Relaxed surfaces of N3O2Sc5 (Immm)

Miller indices refer to the conventional cell with roughly a = 3.2 Å, b = 15.8 Å, c = 4.5 Å. A slab's termination, or an adsorbate's site, needn't be the most stable one. Unless it was free, the lattice is the bulk crystal's, which may come from another functional.

A (001) slab with Sc20O8 beyond the crystal's formula (6 N, 12 O and 30 Sc atoms), relaxed in r2SCAN:
48
Lattice="3.1651 0 0 0 15.8728 0 0 0 26.069" pbc="T T F"
Sc 0 0 7.335
O 1.583 4.762 7.323
O 1.583 11.11 7.323
Sc 0 3.284 7.515
Sc 0 6.255 7.504
Sc 0 9.618 7.504
Sc 0 12.589 7.515
Sc 1.583 1.59 9.637
Sc 1.583 4.701 9.621
Sc 1.583 11.172 9.621
Sc 1.583 14.283 9.637
O 0 3.163 9.744
Sc 1.583 7.936 9.676
O 0 12.71 9.744
N 1.583 1.624 11.921
Sc 0 3.101 11.9
O 1.583 4.73 11.918
N 1.583 7.936 11.887
O 1.583 11.143 11.918
Sc 0 12.771 11.9
N 1.583 14.248 11.921
Sc 0 0 11.978
Sc 0 6.392 11.964
Sc 0 9.481 11.964
Sc 1.583 1.544 14.105
N 0 6.312 14.148
Sc 1.583 7.936 14.091
N 0 9.561 14.148
Sc 1.583 14.328 14.105
N 0 0 14.182
O 0 3.207 14.151
Sc 1.583 4.835 14.169
Sc 1.583 11.038 14.169
O 0 12.666 14.151
O 1.583 4.773 16.325
O 1.583 11.099 16.325
Sc 0 0 16.393
Sc 0 3.236 16.448
Sc 0 6.346 16.432
Sc 0 9.527 16.432
Sc 0 12.637 16.448
Sc 1.583 1.681 18.565
Sc 1.583 4.653 18.554
Sc 1.583 11.22 18.554
Sc 1.583 14.192 18.565
O 0 3.174 18.746
Sc 1.583 7.936 18.734
O 0 12.699 18.746

A (001) slab with N2Sc20O8 beyond the crystal's formula (8 N, 12 O and 30 Sc atoms), relaxed in r2SCAN:
50
Lattice="3.1651 0 0 0 15.8728 0 0 0 26.069" pbc="T T F"
Sc 0 0.022 7.344
O 1.583 11.049 7.295
Sc 0 3.241 7.511
O 1.583 4.783 7.458
Sc 0 6.303 7.51
Sc 0 9.621 7.468
Sc 0 12.568 7.527
Sc 1.583 1.591 9.598
Sc 1.583 11.156 9.61
Sc 1.583 14.27 9.621
O 0 3.229 9.74
Sc 1.583 4.798 9.69
N 0 6.305 9.687
Sc 1.583 7.825 9.701
O 0 12.697 9.746
N 1.583 1.627 11.893
Sc 0 3.088 11.898
Sc 0 6.397 11.918
N 1.583 7.953 11.91
O 1.583 11.136 11.913
Sc 0 12.765 11.888
N 1.583 14.247 11.915
Sc 0 0.01 11.965
O 1.583 4.724 11.951
Sc 0 9.489 11.987
O 0 3.212 14.118
Sc 1.583 7.927 14.104
Sc 1.583 14.32 14.082
Sc 1.583 1.539 14.151
Sc 1.583 4.848 14.171
N 0 6.309 14.176
N 0 9.562 14.154
Sc 1.583 11.044 14.181
O 0 12.674 14.156
N 0 15.856 14.158
O 1.583 4.707 16.329
O 1.583 11.113 16.323
Sc 0 0.112 16.368
N 1.583 1.632 16.382
Sc 0 3.139 16.379
Sc 0 9.54 16.448
Sc 0 6.345 16.471
Sc 0 12.653 16.459
Sc 1.583 11.242 18.542
Sc 1.583 1.633 18.558
O 0 3.153 18.611
Sc 1.583 4.695 18.558
Sc 1.583 14.189 18.601
Sc 1.583 7.914 18.725
O 0 12.76 18.773

A (001) slab with NSc15O6 beyond the crystal's formula (10 N, 12 O and 30 Sc atoms), relaxed in r2SCAN:
52
Lattice="3.1651 0 0 0 15.8728 0 0 0 26.069" pbc="T T F"
Sc 0 0 7.364
Sc 0 3.257 7.519
O 1.583 4.837 7.465
Sc 0 6.312 7.53
Sc 0 9.56 7.53
O 1.583 11.036 7.465
Sc 0 12.616 7.519
Sc 1.583 1.615 9.583
Sc 1.583 14.257 9.583
O 0 3.258 9.744
Sc 1.583 4.819 9.694
N 0 6.325 9.691
N 0 9.548 9.691
Sc 1.583 11.053 9.694
O 0 12.614 9.744
Sc 1.583 7.936 9.755
Sc 0 0 11.947
N 1.583 1.629 11.882
Sc 0 3.092 11.89
Sc 0 6.397 11.929
N 1.583 7.936 11.95
Sc 0 9.476 11.929
Sc 0 12.781 11.89
N 1.583 14.244 11.882
O 1.583 4.734 11.953
O 1.583 11.139 11.953
N 0 0 14.119
Sc 1.583 1.539 14.14
O 0 3.203 14.116
Sc 1.583 7.936 14.122
O 0 12.67 14.116
Sc 1.583 14.334 14.14
Sc 1.583 4.844 14.179
N 0 6.307 14.187
N 0 9.566 14.187
Sc 1.583 11.028 14.179
Sc 0 0 16.314
O 1.583 4.678 16.324
O 1.583 11.195 16.324
N 1.583 1.612 16.378
Sc 0 3.117 16.375
Sc 0 12.756 16.375
N 1.583 14.261 16.378
Sc 0 6.321 16.486
Sc 0 9.552 16.486
Sc 1.583 1.624 18.539
Sc 1.583 14.249 18.539
O 0 3.1 18.604
Sc 1.583 4.68 18.55
Sc 1.583 11.193 18.55
O 0 12.773 18.604
Sc 1.583 7.936 18.704

A (001) slab (15 N, 10 O and 25 Sc atoms), relaxed in r2SCAN:
50
Lattice="3.1651 0 0 0 15.8728 0 0 0 23.8352" pbc="T T F"
N 1.583 7.936 7.418
Sc 0 0 7.507
N 1.583 1.645 7.454
Sc 0 3.089 7.528
O 1.583 4.744 7.49
Sc 0 6.421 7.532
Sc 0 9.452 7.532
O 1.583 11.128 7.49
Sc 0 12.784 7.528
N 1.583 14.228 7.454
N 0 0 9.652
Sc 1.583 1.515 9.705
O 0 3.196 9.669
Sc 1.583 4.837 9.694
N 0 6.305 9.661
Sc 1.583 7.936 9.708
N 0 9.567 9.661
Sc 1.583 11.036 9.694
O 0 12.677 9.669
Sc 1.583 14.358 9.705
Sc 0 0 11.918
N 1.583 1.642 11.918
Sc 0 3.102 11.918
O 1.583 4.737 11.918
Sc 0 6.417 11.918
N 1.583 7.936 11.918
Sc 0 9.455 11.918
O 1.583 11.135 11.918
Sc 0 12.771 11.918
N 1.583 14.231 11.918
Sc 1.583 1.515 14.13
Sc 1.583 4.837 14.141
Sc 1.583 7.936 14.127
Sc 1.583 11.036 14.141
Sc 1.583 14.358 14.13
N 0 0 14.183
O 0 3.196 14.166
N 0 6.305 14.175
N 0 9.567 14.175
O 0 12.677 14.166
Sc 0 0 16.328
Sc 0 3.089 16.307
O 1.583 4.744 16.345
Sc 0 6.421 16.303
Sc 0 9.452 16.303
O 1.583 11.128 16.345
Sc 0 12.784 16.307
N 1.583 1.645 16.381
N 1.583 7.936 16.417
N 1.583 14.228 16.381

A (001) slab with NSc5O2 beyond the crystal's formula (28 N, 20 O and 50 Sc atoms), relaxed in r2SCAN:
98
Lattice="3.1651 0 0 0 31.7456 0 0 0 23.8352" pbc="T T F"
N 1.583 7.921 7.426
O 1.583 20.658 7.445
N 1.583 23.846 7.419
Sc 0 0.004 7.509
N 1.583 1.645 7.457
Sc 0 3.09 7.532
O 1.583 4.739 7.49
Sc 0 6.408 7.541
Sc 0 9.437 7.543
O 1.583 11.09 7.496
Sc 0 12.719 7.546
N 1.583 14.206 7.46
Sc 0 15.728 7.454
Sc 0 19.136 7.484
Sc 0 22.308 7.526
Sc 0 25.335 7.526
O 1.583 27.016 7.488
Sc 0 28.666 7.525
N 1.583 30.108 7.453
N 0 15.875 9.631
N 0 0.002 9.652
Sc 1.583 1.515 9.709
O 0 3.19 9.666
Sc 1.583 4.829 9.702
N 0 6.299 9.669
Sc 1.583 7.921 9.717
N 0 9.554 9.673
Sc 1.583 11.022 9.708
O 0 12.656 9.677
Sc 1.583 14.352 9.709
Sc 1.583 17.41 9.719
O 0 19.084 9.706
Sc 1.583 20.687 9.674
N 0 22.197 9.659
Sc 1.583 23.811 9.702
N 0 25.45 9.654
Sc 1.583 26.921 9.695
O 0 28.555 9.661
Sc 1.583 30.232 9.706
Sc 0 0 11.918
N 1.583 1.64 11.919
Sc 0 3.1 11.921
O 1.583 4.733 11.926
Sc 0 6.405 11.919
N 1.583 7.93 11.928
Sc 0 9.449 11.935
O 1.583 11.124 11.914
Sc 0 12.758 11.932
N 1.583 14.236 11.926
Sc 0 15.873 11.918
N 1.583 17.51 11.909
Sc 0 18.988 11.903
O 1.583 20.621 11.921
Sc 0 22.296 11.9
N 1.583 23.816 11.907
Sc 0 25.341 11.916
O 1.583 27.013 11.909
Sc 0 28.645 11.915
N 1.583 30.106 11.917
Sc 1.583 1.514 14.129
Sc 1.583 4.825 14.14
Sc 1.583 7.935 14.133
O 0 12.661 14.13
Sc 1.583 14.335 14.116
Sc 1.583 17.394 14.126
Sc 1.583 20.723 14.128
Sc 1.583 23.824 14.118
Sc 1.583 26.917 14.133
Sc 1.583 30.23 14.126
N 0 -0.002 14.183
O 0 3.19 14.174
N 0 6.295 14.181
N 0 9.548 14.176
Sc 1.583 11.059 14.161
N 0 15.87 14.204
O 0 19.09 14.158
N 0 22.191 14.162
N 0 25.446 14.166
O 0 28.556 14.169
Sc 0 3.08 16.31
O 1.583 4.729 16.347
Sc 0 6.411 16.309
Sc 0 9.438 16.309
Sc 0 19.027 16.289
O 1.583 20.655 16.34
Sc 0 22.309 16.292
Sc 0 25.337 16.294
O 1.583 27.006 16.345
Sc 0 28.655 16.303
Sc 0 31.742 16.326
N 1.583 1.637 16.382
N 1.583 7.9 16.416
O 1.583 11.087 16.39
Sc 0 12.609 16.351
Sc 0 16.017 16.381
N 1.583 17.539 16.375
N 1.583 23.824 16.409
N 1.583 30.1 16.378

A (001) slab with NSc5O2 beyond the crystal's formula (13 N, 10 O and 25 Sc atoms), relaxed in r2SCAN:
48
Lattice="3.1651 0 0 0 15.8728 0 0 0 23.8352" pbc="T T F"
N 1.583 7.956 7.428
Sc 0 3.259 7.492
O 1.583 4.778 7.45
Sc 0 6.422 7.532
Sc 0 9.446 7.534
O 1.583 11.108 7.494
Sc 0 12.733 7.541
N 1.583 14.216 7.455
Sc 0 15.738 7.453
N 0 0.006 9.63
Sc 1.583 1.537 9.726
O 0 3.206 9.708
Sc 1.583 4.808 9.682
N 0 6.318 9.667
Sc 1.583 7.924 9.709
N 0 9.565 9.665
Sc 1.583 11.035 9.706
O 0 12.662 9.671
Sc 1.583 14.356 9.707
Sc 0 0 11.918
N 1.583 1.635 11.912
Sc 0 3.111 11.908
O 1.583 4.743 11.929
Sc 0 6.413 11.904
N 1.583 7.936 11.918
Sc 0 9.46 11.932
O 1.583 11.13 11.906
Sc 0 12.762 11.927
N 1.583 14.238 11.923
Sc 1.583 1.517 14.128
Sc 1.583 4.838 14.129
Sc 1.583 7.949 14.126
O 0 12.667 14.127
Sc 1.583 14.336 14.109
O 0 3.21 14.164
N 0 6.308 14.17
N 0 9.555 14.168
Sc 1.583 11.065 14.154
N 0 15.867 14.205
Sc 0 3.14 16.294
O 1.583 4.765 16.341
Sc 0 6.427 16.302
Sc 0 9.45 16.303
Sc 0 12.613 16.343
Sc 0 0.135 16.382
N 1.583 1.657 16.38
N 1.583 7.917 16.407
O 1.583 11.095 16.385

A (001) slab with Sc10O4 beyond the crystal's formula (24 N, 20 O and 50 Sc atoms), relaxed in r2SCAN:
94
Lattice="6.3302 0 0 0 15.8728 0 0 0 23.8352" pbc="T T F"
O 4.748 4.803 7.435
N 4.748 7.966 7.414
Sc 3.169 3.253 7.499
Sc 6.326 3.253 7.499
O 1.583 4.779 7.451
Sc 3.224 6.37 7.509
Sc 6.272 6.37 7.509
Sc 3.226 9.514 7.513
Sc 6.269 9.514 7.513
O 1.583 11.111 7.495
O 4.748 11.093 7.484
Sc 0.005 12.727 7.547
Sc 3.16 12.727 7.547
N 1.583 14.219 7.46
N 4.748 14.22 7.463
Sc 3.166 15.726 7.455
Sc 6.329 15.726 7.455
N 0 0.001 9.632
N 3.165 0.001 9.632
Sc 1.583 1.533 9.72
Sc 4.748 1.54 9.717
O 0.01 3.203 9.707
O 3.155 3.203 9.707
Sc 1.583 4.834 9.669
Sc 4.748 4.807 9.671
N 0.004 6.317 9.668
N 3.162 6.317 9.668
Sc 4.748 7.926 9.694
N 0.004 9.568 9.671
N 3.161 9.568 9.671
Sc 1.583 11.013 9.7
Sc 4.748 11.031 9.71
O 0 12.666 9.682
O 3.165 12.666 9.682
Sc 1.583 14.354 9.713
Sc 4.748 14.354 9.712
Sc 1.583 7.927 9.756
Sc 0 0 11.918
Sc 3.165 0 11.918
N 1.583 1.637 11.909
N 4.748 1.638 11.907
Sc 0 3.111 11.901
Sc 3.165 3.111 11.901
O 1.583 4.735 11.909
O 4.748 4.736 11.934
Sc 3.166 6.401 11.905
Sc 6.329 6.401 11.905
N 1.583 7.936 11.921
N 4.748 7.936 11.914
Sc 0.001 9.472 11.93
Sc 3.164 9.472 11.93
O 1.583 11.137 11.901
O 4.748 11.137 11.926
Sc 0 12.762 11.934
Sc 3.165 12.762 11.934
N 1.583 14.235 11.928
N 4.748 14.235 11.926
Sc 1.583 1.518 14.123
Sc 4.748 1.519 14.122
Sc 1.583 4.842 14.125
Sc 4.748 4.859 14.135
Sc 1.583 7.947 14.141
Sc 4.748 7.945 14.079
O 3.175 12.67 14.128
O 6.32 12.67 14.128
Sc 1.583 14.332 14.119
Sc 4.748 14.34 14.115
N 0 -0.001 14.203
N 3.165 -0.001 14.203
O 0 3.207 14.153
O 3.165 3.207 14.153
N 3.169 6.304 14.164
N 6.326 6.304 14.164
N 3.169 9.556 14.167
N 6.327 9.556 14.167
Sc 4.748 11.039 14.166
Sc 1.583 11.065 14.164
Sc 3.17 3.145 16.288
Sc 6.325 3.145 16.288
O 4.748 4.762 16.34
Sc 0.061 6.359 16.322
Sc 3.104 6.359 16.322
Sc 0.059 9.503 16.326
Sc 3.107 9.503 16.326
Sc 0.004 12.62 16.336
Sc 3.161 12.62 16.336
Sc 0.001 0.147 16.38
Sc 3.164 0.147 16.38
N 1.583 1.653 16.372
N 4.748 1.654 16.375
O 1.583 4.779 16.351
N 1.583 7.907 16.422
O 1.583 11.069 16.4
O 4.748 11.093 16.384

A (001) slab with N2Sc8O4 beyond the crystal's formula (26 N, 20 O and 48 Sc atoms), relaxed in r2SCAN:
94
Lattice="6.3302 0 0 0 15.8728 0 0 0 23.8352" pbc="T T F"
Sc 3.165 3.381 7.432
N 1.566 7.956 7.436
N 4.764 7.956 7.436
O 1.73 4.871 7.519
O 4.6 4.871 7.519
Sc 0 6.379 7.516
Sc 0 9.448 7.544
O 1.587 11.1 7.495
O 4.744 11.1 7.495
N 1.574 14.199 7.461
N 4.756 14.199 7.461
Sc 0 15.719 7.452
Sc 3.165 15.721 7.477
Sc 3.165 6.478 7.557
Sc 3.165 9.474 7.552
Sc 0 12.714 7.551
Sc 3.165 12.719 7.559
N 0 0.027 9.607
N 3.165 0.007 9.644
O 3.165 3.21 9.619
N 0 6.298 9.637
Sc 1.569 1.55 9.699
Sc 4.761 1.55 9.699
Sc 1.559 4.796 9.654
Sc 4.772 4.796 9.654
N 3.165 6.307 9.682
Sc 1.579 7.934 9.72
Sc 4.751 7.934 9.72
N 0 9.562 9.671
N 3.165 9.564 9.675
Sc 1.583 11.035 9.718
Sc 4.747 11.035 9.718
O 0 12.666 9.674
O 3.165 12.668 9.685
Sc 1.586 14.361 9.707
Sc 4.744 14.361 9.707
O 0 3.213 9.831
Sc 0 0 11.918
Sc 3.165 0 11.918
N 1.583 1.633 11.893
N 4.748 1.633 11.893
Sc 0 3.095 11.937
Sc 3.165 3.11 11.908
O 1.582 4.742 11.903
O 4.749 4.742 11.903
Sc 0 6.407 11.91
Sc 3.165 6.415 11.912
N 1.581 7.936 11.918
N 4.749 7.936 11.918
Sc 0 9.466 11.925
Sc 3.165 9.458 11.923
O 1.582 11.131 11.932
O 4.749 11.131 11.932
Sc 0 12.778 11.898
Sc 3.165 12.763 11.927
N 1.583 14.239 11.942
N 4.748 14.239 11.942
O 0 12.66 14.004
Sc 1.586 1.512 14.128
Sc 4.744 1.512 14.128
Sc 1.583 4.838 14.118
Sc 4.747 4.838 14.118
Sc 1.579 7.939 14.115
Sc 4.751 7.939 14.115
Sc 1.569 14.322 14.137
Sc 4.761 14.322 14.137
O 0 3.207 14.161
O 3.165 3.205 14.15
N 0 6.311 14.164
N 3.165 6.309 14.16
N 0 9.575 14.198
N 3.165 9.565 14.153
Sc 1.559 11.076 14.182
Sc 4.772 11.076 14.182
O 3.165 12.662 14.216
N 0 15.846 14.228
N 3.165 15.865 14.191
Sc 0 3.158 16.285
Sc 3.165 3.153 16.276
O 1.587 4.773 16.34
O 4.744 4.773 16.34
Sc 0 6.425 16.291
Sc 3.165 6.399 16.283
Sc 3.165 9.395 16.278
Sc 0 9.494 16.319
O 1.73 11.002 16.316
O 4.6 11.002 16.316
Sc 0 0.154 16.383
Sc 3.165 0.152 16.359
N 1.574 1.674 16.374
N 4.756 1.674 16.374
N 1.566 7.917 16.399
N 4.764 7.917 16.399
Sc 3.165 12.492 16.403

A (001) slab with N2Sc10O4 beyond the crystal's formula (11 N, 10 O and 25 Sc atoms), relaxed in r2SCAN:
46
Lattice="3.1651 0 0 0 15.8728 0 0 0 23.8352" pbc="T T F"
O 1.583 4.77 7.442
Sc 0 3.233 7.5
Sc 0 6.3 7.495
Sc 0 9.592 7.501
O 1.583 11.119 7.478
Sc 0 12.733 7.548
N 1.583 14.235 7.464
Sc 0 15.724 7.457
N 0 15.871 9.637
Sc 1.583 1.536 9.719
O 0 3.195 9.708
Sc 1.583 4.818 9.671
N 0 6.312 9.666
Sc 1.583 7.928 9.73
N 0 9.571 9.67
Sc 1.583 11.026 9.705
O 0 12.675 9.687
Sc 1.583 14.353 9.715
Sc 0 0 11.918
N 1.583 1.637 11.907
Sc 0 3.111 11.902
O 1.583 4.732 11.919
Sc 0 6.398 11.906
N 1.583 7.936 11.918
Sc 0 9.475 11.929
O 1.583 11.141 11.916
Sc 0 12.762 11.933
N 1.583 14.236 11.928
Sc 1.583 1.519 14.121
O 0 3.198 14.148
Sc 1.583 4.847 14.13
Sc 1.583 7.945 14.105
O 0 12.678 14.127
Sc 1.583 14.337 14.117
N 0 0.002 14.198
N 0 6.302 14.166
N 0 9.561 14.169
Sc 1.583 11.055 14.164
Sc 0 3.14 16.287
Sc 0 6.28 16.334
Sc 0 9.572 16.341
Sc 0 12.64 16.335
Sc 0 0.148 16.379
N 1.583 1.638 16.372
O 1.583 4.754 16.358
O 1.583 11.102 16.393

A (001) slab with Sc8O4 beyond the crystal's formula (24 N, 20 O and 48 Sc atoms), relaxed in r2SCAN:
92
Lattice="6.3302 0 0 0 15.8728 0 0 0 23.8352" pbc="T T F"
Sc 3.158 3.39 7.441
N 1.567 7.955 7.44
N 4.766 7.952 7.441
Sc 6.25 15.775 7.439
O 1.731 4.871 7.519
O 4.599 4.869 7.523
Sc 6.329 6.389 7.514
Sc 0.004 9.45 7.544
O 1.586 11.109 7.516
O 4.751 11.109 7.472
Sc 3.214 12.664 7.518
Sc 6.292 12.668 7.507
N 4.758 14.182 7.466
Sc 3.204 15.749 7.469
Sc 3.167 6.484 7.556
Sc 3.164 9.474 7.551
N 0.004 0.019 9.607
N 3.158 0.003 9.64
O 3.167 3.219 9.608
N 0.001 6.301 9.637
Sc 1.567 1.536 9.688
Sc 4.761 1.547 9.688
Sc 1.555 4.8 9.656
Sc 4.773 4.803 9.654
N 3.165 6.31 9.682
Sc 1.579 7.941 9.721
Sc 4.752 7.943 9.72
N 0.003 9.563 9.673
N 3.164 9.566 9.676
Sc 1.585 11.05 9.713
Sc 4.749 11.061 9.711
O 0.006 12.661 9.696
O 3.164 12.659 9.71
Sc 4.744 14.357 9.694
O 6.327 3.217 9.821
Sc 1.588 14.346 9.756
Sc 0 0 11.918
Sc 3.165 0 11.918
N 1.584 1.632 11.894
N 4.747 1.632 11.893
Sc 0.006 3.099 11.93
Sc 3.159 3.115 11.905
O 1.581 4.745 11.888
O 4.748 4.74 11.904
Sc 0 6.405 11.912
Sc 3.164 6.412 11.913
N 1.581 7.937 11.917
N 4.749 7.936 11.918
Sc 0 9.468 11.923
Sc 3.167 9.461 11.922
O 1.582 11.133 11.931
O 4.749 11.127 11.947
Sc 3.172 12.758 11.931
Sc 6.324 12.774 11.905
N 1.583 14.241 11.942
N 4.747 14.241 11.941
O 0.003 12.655 14.014
Sc 1.586 1.516 14.141
Sc 4.742 1.527 14.079
O 3.166 3.214 14.126
O 6.324 3.212 14.139
Sc 1.582 4.812 14.124
Sc 4.745 4.823 14.122
Sc 1.578 7.93 14.115
Sc 4.751 7.932 14.114
Sc 1.569 14.326 14.147
Sc 4.763 14.337 14.147
N 3.166 6.307 14.159
N 6.328 6.31 14.162
N -0.001 9.572 14.199
N 3.165 9.562 14.154
Sc 1.557 11.07 14.181
Sc 4.776 11.073 14.179
O 3.163 12.654 14.227
N 3.173 15.869 14.195
N 6.327 15.853 14.229
Sc 0.038 3.205 16.328
Sc 3.116 3.209 16.317
O 4.744 4.764 16.319
Sc 3.166 6.399 16.284
Sc 6.326 6.423 16.291
Sc 3.163 9.389 16.279
Sc 0.002 9.484 16.321
O 1.731 11.004 16.313
O 4.6 11.002 16.316
Sc 0.081 0.098 16.397
Sc 3.126 0.124 16.366
N 1.572 1.691 16.37
O 1.579 4.764 16.363
N 1.564 7.921 16.394
N 4.763 7.918 16.395
Sc 3.172 12.483 16.394

A (001) slab with N2Sc20O8 beyond the crystal's formula (26 N, 24 O and 60 Sc atoms), relaxed in r2SCAN:
110
Lattice="3.1651 0 0 0 31.7456 0 0 0 26.069" pbc="T T F"
O 1.583 4.724 7.426
O 1.583 11.058 7.41
Sc 0 15.889 7.435
Sc 0 3.199 7.507
Sc 0 6.24 7.493
Sc 0 9.547 7.479
Sc 0 12.587 7.471
Sc 0 19.192 7.508
O 1.583 20.724 7.465
Sc 0 22.231 7.537
O 1.583 26.995 7.513
N 1.583 30.104 7.49
Sc 0 31.583 7.476
Sc 0 25.489 7.557
Sc 0 28.598 7.591
N 0 9.533 9.644
Sc 1.583 11.035 9.636
Sc 1.583 14.332 9.629
N 0 15.882 9.573
Sc 1.583 17.431 9.645
Sc 1.583 1.527 9.725
O 0 3.173 9.731
Sc 1.583 4.783 9.66
N 0 6.285 9.66
Sc 1.583 7.907 9.689
O 0 12.643 9.684
O 0 19.118 9.72
Sc 1.583 20.725 9.692
N 0 22.217 9.718
N 0 25.459 9.737
Sc 1.583 26.916 9.749
O 0 28.557 9.744
Sc 1.583 30.223 9.734
N 0 31.736 9.668
Sc 1.583 23.827 9.777
Sc 0 12.761 11.842
Sc 0 15.873 11.85
Sc 0 0.003 11.945
N 1.583 1.638 11.932
Sc 0 3.105 11.909
O 1.583 4.724 11.939
Sc 0 6.391 11.887
N 1.583 7.921 11.886
Sc 0 9.45 11.868
O 1.583 11.128 11.906
N 1.583 14.231 11.853
N 1.583 17.516 11.872
Sc 0 18.985 11.883
O 1.583 20.614 11.962
Sc 0 22.291 11.954
N 1.583 23.817 11.971
Sc 0 25.343 11.978
O 1.583 27.025 11.997
Sc 0 28.652 11.959
N 1.583 30.109 11.962
O 0 3.212 14.13
N 0 6.299 14.137
Sc 1.583 7.933 14.124
N 0 9.573 14.107
Sc 1.583 11.03 14.11
O 0 12.657 14.072
Sc 1.583 14.339 14.091
N 0 15.865 14.098
Sc 1.583 17.39 14.115
O 0 19.068 14.107
N 0 0.015 14.183
Sc 1.583 1.546 14.182
Sc 1.583 4.832 14.16
Sc 1.583 20.697 14.186
N 0 22.166 14.197
Sc 1.583 23.809 14.219
N 0 25.451 14.216
Sc 1.583 26.921 14.227
O 0 28.554 14.163
Sc 1.583 30.232 14.201
O 1.583 4.764 16.338
Sc 0 6.409 16.344
Sc 0 9.459 16.335
O 1.583 11.125 16.325
Sc 0 12.766 16.32
N 1.583 14.223 16.332
Sc 0 15.855 16.292
O 1.583 20.564 16.349
Sc 0 0.03 16.379
N 1.583 1.651 16.409
Sc 0 3.153 16.409
N 1.583 7.946 16.401
N 1.583 17.465 16.351
Sc 0 18.957 16.377
Sc 0 22.251 16.424
Sc 0 25.35 16.44
O 1.583 27.039 16.385
Sc 0 28.647 16.433
N 1.583 30.149 16.425
N 1.583 23.8 16.496
Sc 1.583 11.084 18.478
Sc 1.583 14.193 18.512
Sc 1.583 17.451 18.532
Sc 1.583 1.696 18.576
O 0 3.212 18.643
Sc 1.583 4.737 18.562
Sc 1.583 8.099 18.593
N 0 9.578 18.579
O 0 12.687 18.556
O 0 18.958 18.604
Sc 1.583 20.49 18.561
Sc 1.583 23.793 18.634
Sc 1.583 27.095 18.598
Sc 1.583 30.135 18.59
O 0 28.624 18.659
